Relaxed surfaces of PrNiGe3 (I4mm)

Miller indices refer to the conventional cell with roughly a = 4.3 Å, c = 9.5 Å. A slab's termination, or an adsorbate's site, needn't be the most stable one. Unless it was free, the lattice is the bulk crystal's, which may come from another functional.

A (100) slab (12 Ge, 4 Ni and 4 Pr atoms), relaxed in RPBE:
20
Lattice="4.4535 0 0 0 9.8281 0 0 0 22.2402" pbc="T T F"
Ge 2.227 2.507 7.701
Ge 0 4.099 7.681
Ge 2.227 7.382 7.726
Pr 0 0.004 8.031
Ni 0 6.459 7.986
Ge 0 2.567 9.933
Ni 2.227 1.606 10.022
Pr 2.227 4.938 10.011
Ge 2.227 9.064 9.989
Ge 0 7.446 10.054
Pr 0 0.024 12.229
Ge 2.227 2.532 12.186
Ni 0 6.52 12.218
Ge 0 4.15 12.251
Ge 2.227 7.481 12.308
Pr 2.227 4.918 14.209
Ni 2.227 1.545 14.254
Ge 0 2.468 14.514
Ge 0 7.421 14.539
Ge 2.227 9.013 14.559

A (100) slab with H added as an adsorbate (24 Ge, 1 H, 8 Ni and 8 Pr atoms), relaxed in RPBE with the first 20 atoms held:
41
Lattice="8.9069 0 0 0 9.8281 0 0 0 22.2402" pbc="T T F"
Ge 0 4.099 6.431
Ge 4.453 4.099 6.431
Ge 2.227 2.507 6.451
Ge 6.68 2.507 6.451
Ge 2.227 7.382 6.476
Ge 6.68 7.382 6.476
Ni 0 6.459 6.736
Ni 4.453 6.459 6.736
Pr 0 0.004 6.781
Pr 4.453 0.004 6.781
Ge 0 2.567 8.683
Ge 4.453 2.567 8.683
Ge 2.227 9.064 8.739
Ge 6.68 9.064 8.739
Ni 2.227 1.606 8.772
Ni 6.68 1.606 8.772
Pr 2.227 4.938 8.761
Pr 6.68 4.938 8.761
Ge 0 7.446 8.804
Ge 4.453 7.446 8.804
Ge 2.226 2.535 10.937
Ge 6.679 2.54 10.928
Pr 0.009 0.025 10.97
Pr 4.444 0.025 10.97
Ge 0.002 4.146 10.978
Ge 4.452 4.146 10.978
Ni 0.011 6.511 10.967
Ni 4.443 6.511 10.967
Ge 6.68 7.469 11.04
Ge 2.227 7.482 11.068
Pr 6.681 4.928 12.946
Ni 6.68 1.46 12.963
Pr 2.228 4.868 12.988
Ni 2.225 1.644 13.094
Ge 4.539 2.467 13.215
Ge 8.82 2.464 13.216
Ge 0.047 7.439 13.275
Ge 4.406 7.439 13.275
Ge 6.681 8.942 13.321
Ge 2.226 9.061 13.325
H 2.217 2.668 14.265

A (100) slab with H added as an adsorbate (24 Ge, 1 H, 8 Ni and 8 Pr atoms), relaxed in RPBE with the first 20 atoms held:
41
Lattice="8.9069 0 0 0 9.8281 0 0 0 22.2402" pbc="T T F"
Ge 0 4.099 6.431
Ge 4.453 4.099 6.431
Ge 2.227 2.507 6.451
Ge 6.68 2.507 6.451
Ge 2.227 7.382 6.476
Ge 6.68 7.382 6.476
Ni 0 6.459 6.736
Ni 4.453 6.459 6.736
Pr 0 0.004 6.781
Pr 4.453 0.004 6.781
Ge 0 2.567 8.683
Ge 4.453 2.567 8.683
Ge 2.227 9.064 8.739
Ge 6.68 9.064 8.739
Ni 2.227 1.606 8.772
Ni 6.68 1.606 8.772
Pr 2.227 4.938 8.761
Pr 6.68 4.938 8.761
Ge 0 7.446 8.804
Ge 4.453 7.446 8.804
Ge 6.68 2.545 10.932
Pr 0 0.027 10.954
Pr 4.454 0.027 10.954
Ge 2.227 2.541 10.956
Ge 4.456 4.155 10.992
Ge 8.904 4.155 10.992
Ni 0.007 6.527 10.978
Ni 4.447 6.527 10.978
Ge 2.227 7.452 10.965
Ge 6.68 7.483 11.059
Pr 2.227 4.948 12.947
Ni 6.68 1.554 13.004
Pr 6.68 4.915 12.952
Ni 2.227 1.522 13.062
Ge 4.458 2.484 13.241
Ge 8.902 2.484 13.241
Ge 4.461 7.475 13.287
Ge 8.899 7.475 13.287
Ge 2.227 9.002 13.272
Ge 6.68 9.023 13.308
H 2.227 0.84 14.453

A (100) slab with CH3 added as an adsorbate (1 C, 24 Ge, 3 H, 8 Ni and 8 Pr atoms), relaxed in RPBE with the first 20 atoms held:
44
Lattice="8.9069 0 0 0 9.8281 0 0 0 22.2402" pbc="T T F"
Ge 0 4.099 6.431
Ge 4.453 4.099 6.431
Ge 2.227 2.507 6.451
Ge 6.68 2.507 6.451
Ge 2.227 7.382 6.476
Ge 6.68 7.382 6.476
Ni 0 6.459 6.736
Ni 4.453 6.459 6.736
Pr 0 0.004 6.781
Pr 4.453 0.004 6.781
Ge 0 2.567 8.683
Ge 4.453 2.567 8.683
Ge 2.227 9.064 8.739
Ge 6.68 9.064 8.739
Ni 2.227 1.606 8.772
Ni 6.68 1.606 8.772
Pr 2.227 4.938 8.761
Pr 6.68 4.938 8.761
Ge 0 7.446 8.804
Ge 4.453 7.446 8.804
Ge 2.227 2.528 10.935
Ge 6.68 2.567 10.91
Pr 4.505 0.003 11.031
Pr 8.855 0.003 11.031
Ge 0.008 4.159 10.987
Ge 4.445 4.159 10.987
Ni 4.458 6.526 10.967
Ni 8.902 6.526 10.966
Ge 2.227 7.495 11.041
Ge 6.68 7.469 11.012
Pr 2.227 4.946 12.949
Pr 6.68 4.912 12.933
Ni 2.227 1.52 12.991
Ni 6.681 1.58 12.969
Ge 0.008 2.471 13.232
Ge 4.447 2.471 13.232
Ge 4.498 7.416 13.278
Ge 8.863 7.416 13.277
Ge 2.227 8.972 13.303
Ge 6.681 9.092 13.652
C 6.683 9.037 15.693
H 7.58 9.561 16.049
H 6.683 8.007 16.07
H 5.787 9.562 16.051

A (100) slab with CH3 added as an adsorbate (1 C, 24 Ge, 3 H, 8 Ni and 8 Pr atoms), relaxed in RPBE with the first 20 atoms held:
44
Lattice="8.9069 0 0 0 9.8281 0 0 0 22.2402" pbc="T T F"
Ge 0 4.099 6.431
Ge 4.453 4.099 6.431
Ge 2.227 2.507 6.451
Ge 6.68 2.507 6.451
Ge 2.227 7.382 6.476
Ge 6.68 7.382 6.476
Ni 0 6.459 6.736
Ni 4.453 6.459 6.736
Pr 0 0.004 6.781
Pr 4.453 0.004 6.781
Ge 0 2.567 8.683
Ge 4.453 2.567 8.683
Ge 2.227 9.064 8.739
Ge 6.68 9.064 8.739
Ni 2.227 1.606 8.772
Ni 6.68 1.606 8.772
Pr 2.227 4.938 8.761
Pr 6.68 4.938 8.761
Ge 0 7.446 8.804
Ge 4.453 7.446 8.804
Ge 6.68 2.548 10.92
Pr 0.006 0.021 10.965
Pr 4.447 0.021 10.965
Ge 2.227 2.502 10.986
Ge 0.007 4.151 10.962
Ge 4.447 4.151 10.962
Ni 0.008 6.513 10.965
Ni 4.445 6.513 10.965
Ge 6.68 7.471 11.03
Ge 2.227 7.473 11.068
Ni 6.68 1.459 12.946
Pr 6.68 4.947 12.933
Pr 2.227 4.857 12.996
Ni 2.227 1.692 13.22
Ge 4.55 2.491 13.157
Ge 8.811 2.491 13.157
Ge 0.051 7.443 13.272
Ge 4.403 7.443 13.272
Ge 6.68 8.939 13.31
Ge 2.227 9.07 13.302
C 2.227 2.392 15.149
H 2.227 3.487 15.354
H 1.334 1.998 15.657
H 3.119 1.998 15.657

A (100) slab (24 Ge, 8 Ni and 8 Pr atoms), relaxed in RPBE with the first 20 atoms held:
40
Lattice="8.9069 0 0 0 9.8281 0 0 0 22.2402" pbc="T T F"
Ge 0 4.099 6.431
Ge 4.453 4.099 6.431
Ge 2.227 2.507 6.451
Ge 6.68 2.507 6.451
Ge 2.227 7.382 6.476
Ge 6.68 7.382 6.476
Ni 0 6.459 6.736
Ni 4.453 6.459 6.736
Pr 0 0.004 6.781
Pr 4.453 0.004 6.781
Ge 0 2.567 8.683
Ge 4.453 2.567 8.683
Ge 2.227 9.064 8.739
Ge 6.68 9.064 8.739
Ni 2.227 1.606 8.772
Ni 6.68 1.606 8.772
Pr 2.227 4.938 8.761
Pr 6.68 4.938 8.761
Ge 0 7.446 8.804
Ge 4.453 7.446 8.804
Ge 2.227 2.541 10.931
Ge 6.68 2.54 10.93
Pr 0 0.024 10.959
Pr 4.454 0.024 10.959
Ge 0 4.151 10.989
Ge 4.454 4.151 10.989
Ni -0.001 6.519 10.963
Ni 4.454 6.519 10.963
Ge 2.227 7.478 11.056
Ge 6.68 7.476 11.06
Pr 2.227 4.923 12.94
Pr 6.68 4.92 12.938
Ni 2.227 1.546 12.996
Ni 6.68 1.549 12.996
Ge 0.001 2.461 13.243
Ge 4.453 2.461 13.243
Ge 4.456 7.448 13.268
Ge 8.904 7.448 13.268
Ge 2.227 9.01 13.308
Ge 6.68 9.015 13.308
